Relaxed structures from a DFT study of these cases:
- an O vacancy with added F near the interface of amorphous Al2O3 on amorphous SiO2
- an O vacancy near the interface of amorphous Al2O3 on amorphous SiO2

They can include metastable forms and reference structures, such as a clean host or a free molecule. Learned potentials proposed many of the starting structures, and made any amorphous part.

A periodic cell (Al52FO148Si35, net moment 1 μB), relaxed in HSE06:
236
Lattice="11 0 0 0 11 0 0 0 24.3453" pbc="T T T"
Al 5.391 1.044 0.079
Al 2.391 8.44 0.101
Al 2.494 2.908 0.157
O 2.865 6.357 0.249
Si 7.113 7.441 0.295
O 1.027 1.968 0.37
Si 8.868 5.161 0.439
O 4.187 8.754 0.365
O 4.087 2.174 0.495
Al 5.955 4.839 0.618
O 2.361 10.324 0.621
Al 0.846 0.23 0.757
Al 10.492 2.807 0.857
O 9.437 1.524 1.213
O 7.61 4.385 1.165
O 6.043 6.563 1.205
O 8.054 8.316 1.328
Al 9.8 7.79 1.351
Al 3.83 10.081 1.604
O 5.167 0.236 1.708
O 9.565 6.034 1.651
O 1.879 8.025 1.75
O 2.633 3.664 1.791
Al 2.377 6.343 1.976
O 5.415 4.109 2.104
Al 4.17 2.927 2.183
O 10.914 3.545 2.404
O 0.607 10.874 2.513
Al 8.503 1.265 2.599
O 10.51 8.561 2.685
O 7.486 10.841 2.821
Al 7.383 9.101 2.9
Al 1.259 9.214 2.914
Al 7.119 4.118 3.014
Al 10.32 5.14 3.006
O 1.188 5.527 2.962
Al 5.423 6.78 2.954
O 5.784 8.463 3.015
O 7.079 2.278 3.098
Al 1.515 3.679 3.206
O 3.681 6.432 3.219
O 3.08 9.917 3.184
Al 5.923 0.87 3.268
O 4.407 1.979 3.64
O 8.752 4.388 3.695
Al 0.31 0.878 3.932
O 1.644 1.995 3.917
O 6.363 5.61 3.946
O 9.591 1.355 3.993
O 8.38 8.379 4.126
O 10.165 6.264 4.336
Al 10.205 7.993 4.385
O 2.754 4.061 4.454
O 1 8.548 4.548
Al 3.87 10.287 4.698
O 5.551 10.839 4.691
Al 3.035 5.74 4.806
Al 3.147 2.331 5
Al 9.406 2.37 5.43
O 10.862 3.321 5.415
Al 9.132 5.181 5.355
O 0.238 10.89 5.459
O 2.989 0.527 5.612
O 3.576 8.8 5.626
O 4.414 5.692 5.837
Al 6.225 5.928 5.779
Al 7.892 8.201 5.834
O 8.005 6.376 6.027
Al 1.898 8.316 5.993
O 8.371 3.642 6.07
O 7.976 10.03 6.129
Al 6.508 0.024 6.235
O 2.009 6.578 6.151
O 6.113 7.714 6.191
O 9.842 8.336 6.205
Al 9.692 10.426 6.449
Al 1.587 0.14 6.588
O 6.569 1.66 6.609
O 3.53 2.947 6.697
O 10.303 5.47 6.731
O 9.495 1.228 6.751
Al 4.739 8.518 6.902
Al 10.982 3.918 7.031
O 6.101 4.581 7.034
Al 7.111 3.158 7.164
Al 4.343 4.53 7.279
O 5.603 9.991 7.27
O 1.694 9.508 7.356
Al 9.818 6.892 7.626
O 1.265 1.444 7.703
O 1.55 4.216 7.685
Al 1.844 5.925 7.871
Al 2.516 2.791 8.25
O 10.117 10.472 8.187
Al 10.509 1.303 8.336
O 3.551 5.846 8.342
O 10.129 3.1 8.378
O 0.459 6.944 8.471
O 8.755 8.103 8.512
O 3.998 8.739 8.525
O 8.715 5.683 8.749
O 7.358 3.279 8.964
O 4.256 3.593 8.988
Al 2.434 9.379 9.013
Al 5.707 9.588 9.009
Al 8.931 9.694 9.222
Al 8.973 4.035 9.337
O 7.316 10.359 9.34
Al 7.742 6.983 9.403
O 6.215 7.889 9.611
O 5.057 0.097 9.728
O 1.929 2.706 9.939
Al 5.833 3.615 9.852
O 2.426 10.848 9.966
Al 3.724 5.298 10.123
O 10.83 1.016 10.17
O 1.755 5.432 10.158
Al 0.68 6.862 10.249
O 1.897 8.194 10.285
O 5.62 5.255 10.402
Al 6.664 0.61 10.535
Al 1.574 1.22 10.814
O 9.527 9.845 10.825
O 8.288 1.195 10.918
O 9.737 4.134 10.892
O 5.916 2.372 11.124
O 7.778 6.725 11.131
O 4.007 6.841 11.087
Al 4.018 10.812 11.11
Si 9.649 0.391 11.192
Al 5.856 6.934 11.204
O 10.318 7.236 11.189
Al 1.522 3.934 11.269
Si 2.945 7.957 11.583
O 3.32 4.127 11.685
O 3.698 9.294 11.849
O 5.803 10.881 11.957
O 3.07 0.951 12.07
Si 9.046 7.053 12.143
O 0.93 2.346 12.185
O 7.566 3.947 12.281
Si 9.146 4.264 12.389
Si 6.42 2.913 12.628
O 0.901 4.935 12.584
O 10.18 0.595 12.699
O 2.011 7.346 12.722
O 5.992 7.715 12.77
O 9.245 5.728 13.038
O 8.553 8.215 13.148
Si 10.768 1.983 13.297
Si 3.688 3.991 13.284
O 9.723 3.175 13.397
O 5.288 3.811 13.354
Si 6.067 0.189 13.524
O 6.836 1.634 13.534
Si 1.647 5.971 13.531
Si 3.213 1.071 13.704
Si 7.05 8.342 13.797
O 3.086 2.656 14.001
O 3.058 5.282 14.036
O 4.622 0.46 14.193
O 6.834 9.937 14.154
O 2.091 0.172 14.422
O 0.692 6.476 14.703
O 0.113 1.708 14.837
O 6.993 7.576 15.222
Si 1.031 0.61 15.57
O 9.686 5.376 16.046
Si 10.876 6.502 16.071
O 0.215 10.365 16.148
O 10.248 7.967 16.368
O 1.84 1.365 16.719
Si 6.856 7.611 16.823
O 0.936 6.21 17.232
Si 10.669 9.281 17.222
O 7.86 3.68 17.338
Si 8.673 5.099 17.288
O 5.391 7.101 17.267
O 7.126 9.152 17.309
O 8.041 0.937 17.438
O 7.787 6.429 17.464
O 1.61 3.767 17.766
O 3.3 8.375 17.95
Si 7.924 10.386 18.032
Si 1.829 2.219 18.065
O 9.443 9.878 18.07
O 3.272 5.732 18.238
Si 7.827 2.339 18.28
Si 1.715 5.286 18.275
Si 4.189 7.067 18.311
O 0.774 8.905 18.312
O 9.86 4.931 18.413
O 3.258 1.994 18.795
O 6.381 2.103 18.992
Si 2.215 8.992 18.972
O 0.69 1.614 19.062
O 2.523 10.523 19.264
O 8.878 2.537 19.525
O 7.177 10.626 19.462
O 1.053 5.469 19.745
F 10.008 7.186 19.672
Si 3.246 0.804 19.892
O 4.684 7.175 19.865
Si 6.247 0.844 20.019
O 4.732 0.365 20.218
O 2.334 8.126 20.343
Si 10.668 5.971 20.429
Si 0.71 1.485 20.686
O 9.497 4.862 20.718
Si 9.444 3.257 20.881
O 2.287 1.328 21.117
Si 3.649 7.512 21.076
O 10.969 2.812 21.22
O 10.887 0.244 21.264
O 6.641 1.298 21.482
O 0.054 6.537 21.884
O 3.335 6.213 21.963
O 4.346 8.611 22.038
O 10.058 8.977 22.064
O 8.535 2.857 22.16
Si 10.104 10.535 22.497
Si 7.712 1.541 22.642
O 8.654 0.229 22.677
Si 0.075 7.898 22.738
O 1.593 8.399 22.952
O 2.464 4.086 23.288
Si 3.394 5.386 23.341
Si 5.052 9.169 23.346
O 5.122 10.741 23.352
O 4.928 4.935 23.631
O 6.47 8.402 23.558
O 8.021 6.284 23.923
O 10.832 10.586 23.913
O 6.874 1.811 24
O 9.919 4.139 24.22
O 10.535 7.605 24.215

A periodic cell (Al52FO148Si35, charge -1), relaxed in HSE06:
236
Lattice="11 0 0 0 11 0 0 0 24.3453" pbc="T T T"
Al 5.376 1.012 0.085
Al 2.494 2.889 0.144
Al 2.361 8.418 0.065
O 2.868 6.325 0.237
Si 7.12 7.437 0.278
O 1.028 1.951 0.37
Si 8.885 5.169 0.417
O 4.163 8.728 0.353
O 4.084 2.154 0.497
Al 5.977 4.835 0.59
O 2.338 10.307 0.614
Al 0.826 0.215 0.755
Al 10.5 2.805 0.846
O 7.628 4.374 1.146
O 9.454 1.52 1.216
O 6.053 6.556 1.195
Al 9.836 7.778 1.274
O 8.078 8.31 1.298
Al 3.809 10.054 1.582
O 5.147 0.204 1.714
O 9.545 6.038 1.656
O 1.876 8.006 1.729
O 2.634 3.655 1.782
Al 2.38 6.327 1.952
O 5.426 4.104 2.08
Al 4.177 2.926 2.167
O 10.916 3.537 2.404
O 0.603 10.863 2.518
Al 8.499 1.257 2.582
O 10.515 8.535 2.643
O 7.484 10.83 2.806
Al 5.427 6.767 2.931
Al 7.402 9.086 2.864
Al 1.255 9.199 2.888
Al 7.125 4.108 2.987
Al 10.318 5.137 2.989
O 1.194 5.522 2.959
O 5.805 8.445 3.009
O 7.075 2.267 3.088
Al 5.919 0.855 3.25
Al 1.517 3.673 3.195
O 3.683 6.425 3.203
O 3.074 9.893 3.172
O 4.407 1.978 3.629
O 8.751 4.375 3.689
Al 0.303 0.874 3.924
O 1.64 1.99 3.916
O 6.36 5.597 3.933
O 9.582 1.345 3.987
O 8.391 8.381 4.109
O 10.168 6.253 4.33
O 2.752 4.056 4.449
Al 10.201 7.982 4.351
O 0.99 8.544 4.531
Al 3.864 10.278 4.68
O 5.544 10.833 4.681
Al 3.025 5.739 4.787
Al 3.147 2.326 4.985
Al 9.128 5.173 5.341
Al 9.399 2.364 5.419
O 10.856 3.311 5.413
O 0.233 10.886 5.454
O 2.988 0.519 5.6
O 3.568 8.795 5.617
O 4.405 5.693 5.822
Al 6.219 5.924 5.758
Al 7.891 8.197 5.812
O 7.999 6.371 6.006
Al 1.886 8.312 5.978
O 8.366 3.636 6.064
O 2.001 6.575 6.145
O 7.971 10.024 6.116
Al 6.502 0.018 6.22
O 6.109 7.71 6.178
O 9.837 8.328 6.192
Al 9.688 10.419 6.437
Al 1.585 0.137 6.576
O 6.561 1.653 6.602
O 9.487 1.223 6.743
O 3.528 2.941 6.687
O 10.291 5.465 6.727
Al 4.735 8.514 6.89
Al 10.977 3.916 7.023
O 6.094 4.577 7.015
Al 7.101 3.153 7.151
Al 4.335 4.531 7.263
O 1.689 9.505 7.345
O 5.6 9.986 7.26
Al 9.809 6.894 7.613
O 1.261 1.441 7.691
O 1.547 4.215 7.673
Al 1.838 5.924 7.873
Al 2.512 2.788 8.238
O 10.111 10.467 8.176
Al 10.504 1.3 8.324
O 3.551 5.849 8.329
O 10.124 3.097 8.368
O 0.447 6.943 8.464
O 8.746 8.104 8.504
O 3.994 8.739 8.514
O 8.698 5.684 8.736
O 7.349 3.277 8.95
O 4.253 3.596 8.976
Al 2.43 9.381 9.002
Al 5.7 9.59 9.002
Al 8.922 9.694 9.213
Al 8.964 4.037 9.322
O 7.309 10.365 9.331
Al 7.733 6.986 9.399
O 6.209 7.896 9.612
O 5.048 0.098 9.72
Al 5.829 3.62 9.842
O 1.926 2.701 9.926
O 2.42 10.849 9.957
Al 3.725 5.302 10.112
O 1.754 5.434 10.128
O 10.823 1.015 10.158
Al 0.674 6.862 10.245
O 1.896 8.192 10.267
O 5.62 5.261 10.39
Al 6.656 0.615 10.528
Al 1.567 1.219 10.81
O 9.521 9.848 10.814
O 8.282 1.195 10.912
O 9.725 4.136 10.874
O 5.905 2.377 11.112
O 7.772 6.732 11.125
O 4.008 6.841 11.082
Al 4.014 10.815 11.108
Si 9.644 0.392 11.184
Al 1.517 3.936 11.25
Al 5.859 6.94 11.215
O 10.307 7.24 11.177
Si 2.94 7.955 11.57
O 3.312 4.133 11.668
O 3.698 9.29 11.832
O 5.791 10.891 11.948
O 3.052 0.94 12.072
Si 9.042 7.056 12.143
O 0.924 2.351 12.17
O 7.556 3.951 12.257
Si 9.138 4.264 12.375
O 0.882 4.945 12.544
Si 6.406 2.926 12.619
O 10.186 0.593 12.686
O 1.992 7.346 12.692
O 5.999 7.71 12.787
O 9.235 5.725 13.023
O 8.553 8.22 13.143
Si 10.767 1.984 13.291
O 5.275 3.833 13.334
Si 3.672 4.005 13.273
O 9.71 3.165 13.372
Si 6.062 0.198 13.517
O 6.822 1.647 13.521
Si 1.605 5.98 13.516
Si 3.204 1.076 13.709
Si 7.057 8.346 13.819
O 3.082 2.665 13.983
O 3.021 5.289 14.015
O 6.841 9.952 14.132
O 4.617 0.466 14.183
O 2.091 0.189 14.449
O 0.616 6.497 14.641
O 0.116 1.718 14.826
O 7.016 7.62 15.254
Si 1.024 0.632 15.597
O 9.713 5.404 16.132
Si 10.893 6.51 16.079
O 0.207 10.388 16.162
O 10.283 7.989 16.38
O 1.817 1.399 16.744
Si 6.902 7.65 16.871
O 1.079 6.246 17.113
Si 10.676 9.295 17.246
O 5.427 7.121 17.277
O 7.132 9.22 17.325
O 8.102 1.006 17.524
O 8.037 3.763 17.5
Si 8.838 5.218 17.512
O 7.848 6.517 17.522
O 1.549 3.78 17.78
O 3.293 8.323 17.927
Si 1.791 2.246 18.103
O 9.455 9.903 18.089
Si 7.945 10.44 18.072
O 3.307 5.682 18.221
Si 1.711 5.318 18.259
Si 4.202 7.028 18.295
O 0.788 8.936 18.333
Si 7.928 2.413 18.396
O 9.867 5.222 18.7
O 3.229 2.04 18.824
Si 2.247 8.994 18.952
O 0.679 1.591 19.102
O 6.45 2.178 19.065
O 2.615 10.527 19.175
O 7.19 10.669 19.502
O 8.939 2.522 19.679
O 1.046 5.583 19.69
F 9.814 7.337 19.784
Si 3.257 0.812 19.878
O 4.683 7.152 19.856
Si 6.279 0.902 20.06
O 4.755 0.438 20.227
Si 10.469 5.924 20.199
O 2.365 8.18 20.347
Si 0.703 1.457 20.73
Si 9.49 3.269 21.038
O 9.468 4.851 21.029
O 2.286 1.247 21.127
Si 3.647 7.499 21.058
O 10.863 0.234 21.332
O 0.034 2.798 21.303
O 6.648 1.317 21.548
O 0.059 6.535 21.689
O 3.342 6.202 21.954
O 4.359 8.585 22.03
O 10.028 8.935 22.091
O 8.628 2.746 22.319
Si 10.078 10.473 22.533
Si 0.062 7.79 22.633
O 8.603 0.114 22.733
Si 7.731 1.47 22.714
O 1.561 8.36 22.929
O 2.482 4.057 23.273
Si 3.398 5.366 23.319
Si 5.037 9.152 23.338
O 5.077 10.725 23.355
O 4.936 4.92 23.619
O 6.464 8.411 23.567
O 8.004 6.267 23.907
O 10.786 10.527 23.97
O 6.887 1.736 24.077
O 10.542 7.461 24.143
O 9.961 4.157 24.236

A periodic cell (Al52FO148Si35, charge +1), relaxed in HSE06:
236
Lattice="11 0 0 0 11 0 0 0 24.3453" pbc="T T T"
Al 5.41 1.083 0.064
Al 2.386 8.449 0.091
Al 2.473 2.912 0.157
O 0.998 1.971 0.347
O 2.871 6.369 0.255
Si 7.072 7.422 0.304
O 4.18 8.789 0.363
O 4.072 2.178 0.472
Si 8.832 5.146 0.451
Al 5.929 4.83 0.638
O 2.348 10.335 0.591
Al 0.831 0.237 0.766
Al 10.464 2.8 0.867
O 9.408 1.514 1.21
O 7.584 4.382 1.192
O 5.997 6.557 1.213
O 8.004 8.3 1.338
Al 9.749 7.795 1.362
O 9.57 6.027 1.627
Al 3.817 10.116 1.598
O 5.168 0.264 1.688
O 1.838 8.03 1.723
O 2.61 3.644 1.789
Al 2.359 6.356 1.984
O 5.389 4.092 2.114
Al 4.146 2.911 2.187
O 10.893 3.541 2.399
O 0.596 10.873 2.511
Al 8.493 1.258 2.615
O 10.488 8.561 2.679
O 7.469 10.837 2.819
O 1.165 5.521 2.941
Al 7.352 9.099 2.92
Al 1.24 9.21 2.913
Al 7.098 4.114 3.037
Al 10.304 5.139 3.007
Al 5.397 6.782 2.974
O 5.752 8.465 3.022
O 7.068 2.275 3.105
Al 1.496 3.675 3.21
O 3.654 6.44 3.229
O 3.066 9.922 3.17
Al 5.91 0.872 3.277
O 4.388 1.963 3.64
O 8.737 4.394 3.693
Al 0.303 0.87 3.946
O 1.632 1.991 3.912
O 9.586 1.35 3.998
O 6.341 5.606 3.951
O 8.362 8.37 4.127
O 10.153 6.262 4.333
O 2.74 4.059 4.449
Al 10.189 7.99 4.389
O 0.99 8.536 4.54
Al 3.856 10.281 4.695
O 5.539 10.83 4.69
Al 3.026 5.733 4.821
Al 3.132 2.326 5.006
Al 9.399 2.36 5.441
O 10.853 3.314 5.416
Al 9.123 5.176 5.36
O 0.232 10.876 5.463
O 2.973 0.519 5.609
O 3.561 8.793 5.619
O 4.406 5.684 5.846
Al 6.216 5.922 5.791
Al 7.881 8.194 5.842
O 7.996 6.369 6.03
Al 1.883 8.309 5.992
O 8.363 3.635 6.07
O 7.964 10.022 6.131
Al 6.496 0.015 6.24
O 1.998 6.571 6.153
O 6.101 7.708 6.192
O 9.833 8.333 6.205
Al 9.682 10.413 6.456
Al 1.58 0.127 6.598
O 6.562 1.655 6.599
O 3.521 2.941 6.697
O 10.296 5.464 6.732
O 9.49 1.216 6.756
Al 4.724 8.513 6.899
Al 10.974 3.91 7.035
O 6.096 4.574 7.04
Al 7.103 3.149 7.169
Al 4.338 4.52 7.289
O 5.588 9.984 7.274
O 1.686 9.492 7.362
Al 9.81 6.878 7.638
O 1.259 1.433 7.709
O 1.542 4.208 7.69
Al 1.839 5.916 7.871
O 10.111 10.46 8.192
Al 10.502 1.292 8.342
Al 2.509 2.782 8.253
O 10.121 3.09 8.382
O 3.543 5.835 8.351
O 0.456 6.931 8.479
O 8.747 8.09 8.517
O 3.989 8.718 8.527
O 8.709 5.672 8.756
O 7.349 3.266 8.969
O 4.252 3.58 8.993
Al 2.424 9.352 9.022
Al 5.701 9.569 9.013
Al 8.926 9.68 9.227
Al 8.964 4.022 9.342
O 7.311 10.342 9.34
Al 7.734 6.97 9.414
O 6.208 7.874 9.633
O 5.053 0.072 9.741
O 1.928 2.691 9.942
Al 5.825 3.596 9.863
O 2.42 10.821 9.977
Al 3.72 5.288 10.132
O 10.826 1.001 10.176
O 1.754 5.415 10.175
Al 0.677 6.842 10.255
O 1.894 8.173 10.309
O 5.614 5.237 10.417
Al 6.662 0.585 10.541
Al 1.572 1.202 10.809
O 9.524 9.828 10.832
O 8.284 1.177 10.925
O 9.722 4.126 10.901
O 5.913 2.347 11.134
O 7.777 6.71 11.143
O 4.002 6.824 11.115
Al 4.011 10.781 11.116
Si 9.645 0.374 11.196
Al 5.852 6.911 11.224
O 10.321 7.214 11.205
Al 1.525 3.917 11.274
Si 2.936 7.938 11.612
O 3.32 4.107 11.7
O 3.686 9.277 11.883
O 5.814 10.841 11.966
O 3.082 0.944 12.065
O 0.931 2.329 12.184
Si 9.047 7.035 12.151
O 7.556 3.928 12.302
Si 9.134 4.252 12.397
Si 6.418 2.88 12.639
O 0.9 4.912 12.598
O 10.175 0.584 12.706
O 2.009 7.328 12.765
O 5.997 7.665 12.81
O 9.236 5.713 13.059
O 8.562 8.203 13.159
Si 10.764 1.977 13.288
Si 3.688 3.963 13.295
O 9.72 3.167 13.406
O 5.286 3.772 13.376
Si 6.07 0.154 13.53
O 6.84 1.599 13.544
Si 1.651 5.938 13.546
Si 3.223 1.052 13.695
Si 7.063 8.31 13.812
O 3.08 2.631 14.016
O 3.059 5.251 14.059
O 4.624 0.436 14.198
O 6.819 9.897 14.186
O 2.094 0.149 14.406
O 0.689 6.399 14.745
O 0.119 1.713 14.832
O 7.062 7.529 15.249
Si 1.037 0.606 15.536
Si 10.943 6.49 16.137
O 0.213 10.363 16.114
O 9.805 5.316 16.294
O 10.283 7.944 16.409
O 1.844 1.355 16.7
Si 6.907 7.606 16.838
Si 10.705 9.295 17.206
O 8.034 0.91 17.344
O 7.884 3.693 17.347
O 1.042 6.269 17.284
O 5.451 7.11 17.307
O 7.167 9.144 17.308
Si 8.681 5.106 17.416
O 7.84 6.451 17.569
O 1.696 3.789 17.762
Si 1.889 2.223 18.025
O 3.375 8.429 18.002
Si 7.959 10.381 18.001
O 9.483 9.895 18.068
Si 7.803 2.292 18.18
Si 1.839 5.302 18.261
O 3.378 5.755 18.277
O 0.837 8.958 18.283
Si 4.26 7.116 18.358
O 3.318 1.96 18.737
O 9.796 4.843 18.713
O 6.375 2.091 18.915
Si 2.249 9.017 18.997
O 0.744 1.675 19.051
O 8.896 2.443 19.416
O 2.51 10.533 19.399
O 7.224 10.65 19.434
F 10.147 7.266 19.486
O 1.143 5.481 19.746
Si 3.286 0.837 19.9
O 4.726 7.225 19.919
Si 6.269 0.851 19.976
O 9.501 4.904 20.141
O 4.765 0.362 20.212
Si 10.817 6.135 20.327
O 2.317 8.083 20.335
Si 0.783 1.595 20.672
Si 9.432 3.192 20.722
O 2.357 1.481 21.1
O 10.966 2.948 21.113
Si 3.649 7.527 21.106
O 10.974 0.384 21.31
O 6.678 1.373 21.409
O 10.854 6.565 21.841
O 8.495 3.032 22.005
O 3.333 6.219 21.973
O 10.076 9.089 21.976
O 4.276 8.663 22.068
Si 10.138 10.634 22.485
O 8.73 0.425 22.623
Si 7.711 1.673 22.583
Si 10.976 7.958 22.733
O 1.52 8.325 22.968
O 2.436 4.103 23.291
O 5.207 10.759 23.338
Si 3.391 5.387 23.358
Si 5.057 9.191 23.354
O 6.445 8.366 23.536
O 4.919 4.919 23.632
O 6.854 1.93 23.92
O 7.965 6.25 23.927
O 10.821 10.581 23.915
O 9.859 4.109 24.202
O 10.344 7.663 24.153
